Relaxed structures from a DFT study of CH2 adsorbed on a free monolayer of MoS2

They can include metastable forms and reference structures, such as a clean host or a free molecule. Learned potentials proposed many of the starting structures, and made any amorphous part.

A slab (CH2Mo16S32), relaxed in r2SCAN+rVV10 with the first atom held:
51
Lattice="12.6927 0 0 -6.3464 10.9922 0 0 0 20" pbc="T T F"
S 1.587 0.916 5
S 4.752 0.924 5.012
S 7.922 0.922 5.011
S 11.088 0.915 5.004
S 0.002 3.666 5.026
S 3.175 3.668 5
S 6.336 3.669 5.007
S 9.492 3.66 4.986
S -1.595 6.443 4.986
S 1.581 6.432 5.005
S 4.751 6.419 5.009
S 7.925 6.42 5.004
S -3.18 9.171 5.007
S -0.008 9.171 5.011
S 3.163 9.169 5.009
S 6.339 9.169 5.009
Mo -1.625 4.606 6.515
Mo 0.004 1.807 6.562
Mo 3.163 1.841 6.566
Mo 6.338 1.84 6.566
Mo 9.51 1.843 6.56
Mo 1.612 4.594 6.562
Mo 4.753 4.583 6.564
Mo 7.924 4.585 6.557
Mo -3.179 7.338 6.557
Mo -0.011 7.335 6.561
Mo 3.165 7.34 6.564
Mo 6.339 7.335 6.561
Mo -4.763 10.085 6.564
Mo -1.595 10.084 6.566
Mo 1.578 10.084 6.567
Mo 4.748 10.082 6.564
S 1.583 0.919 8.126
S 4.75 0.924 8.122
S 7.927 0.927 8.12
S 11.097 0.918 8.118
S 0.02 3.656 8.084
S 3.171 3.671 8.126
S 6.342 3.673 8.119
S 9.524 3.681 8.107
S -1.596 6.405 8.108
S 1.583 6.424 8.119
S 4.755 6.42 8.118
S 7.927 6.418 8.112
S -3.18 9.163 8.119
S -0.01 9.165 8.12
S 3.165 9.168 8.123
S 6.339 9.165 8.117
C 0.157 3.576 9.712
H -0.418 2.814 10.22
H 0.516 4.458 10.223
